Relaxed crystal structures

BaMnO2 (P21/c), relaxed in r2SCAN+U:
{"group": "P2_1/c", "cell": {"a": 9.783, "b": 5.889, "c": 11.512, "beta": 126.37}, "sites": [["Ba", "4e", 0.1205, 0.7472, 0.0972], ["Ba", "4e", 0.3738, 0.7648, 0.4745], ["Mn", "4e", 0.1313, 0.284, 0.3108], ["Mn", "4e", 0.3712, 0.268, 0.1806], ["O", "4e", 0.0496, 0.5803, 0.3544], ["O", "4e", 0.1909, 0.0977, 0.487], ["O", "4e", 0.4157, 0.947, 0.2667], ["O", "4e", 0.3247, 0.4189, 0.3165]]}

BaMnO2 (C2/c), relaxed in r2SCAN+U:
{"group": "C2/c", "cell": {"a": 10.145, "b": 5.783, "c": 11.215, "beta": 123.65}, "sites": [["Ba", "4a", 0, 0, 0], ["Ba", "4e", 0, 0.488, 0.25], ["Mn", "8f", 0.7314, 0.0335, 0.1263], ["O", "4b", 0, 0.5, 0], ["O", "4d", 0.25, 0.25, 0.5], ["O", "8f", 0.7228, 0.2466, 0.2701]]}

RaMnO2 (C2/c), relaxed in r2SCAN+U:
{"group": "C2/c", "cell": {"a": 10.399, "b": 5.892, "c": 11.415, "beta": 123.57}, "sites": [["Ra", "4a", 0, 0, 0], ["Ra", "4e", 0, 0.4898, 0.25], ["Mn", "8f", 0.7273, 0.0422, 0.1263], ["O", "4b", 0, 0.5, 0], ["O", "4d", 0.25, 0.25, 0.5], ["O", "8f", 0.7182, 0.2629, 0.2649]]}

BaMnO2 (C2/c), relaxed in r2SCAN+U:
{"group": "C2/c", "cell": {"a": 10.135, "b": 5.835, "c": 13.962, "beta": 91.01}, "sites": [["Ba", "4a", 0, 0, 0], ["Ba", "8f", 0.3242, 0.0136, 0.1655], ["Mn", "8f", 0.689, -0.0018, 0.0838], ["Mn", "4e", 0, 0.085, 0.25], ["O", "4c", 0.25, 0.25, 0], ["O", "4d", 0.25, 0.25, 0.5], ["O", "8f", 0.8401, 0.9722, 0.185], ["O", "8f", 0.5558, 0.8211, 0.1492]]}

MnFe2O4 (Cmcm), relaxed in r2SCAN+U:
{"group": "Cmcm", "cell": {"a": 2.922, "b": 9.738, "c": 9.931}, "sites": [["Mn", "4c", 0, 0.3815, 0.25], ["Fe", "8f", 0, 0.1308, 0.075], ["O", "4c", 0, 0.0378, 0.25], ["O", "4b", 0, 0.5, 0], ["O", "8f", 0, 0.2312, 0.6125]]}
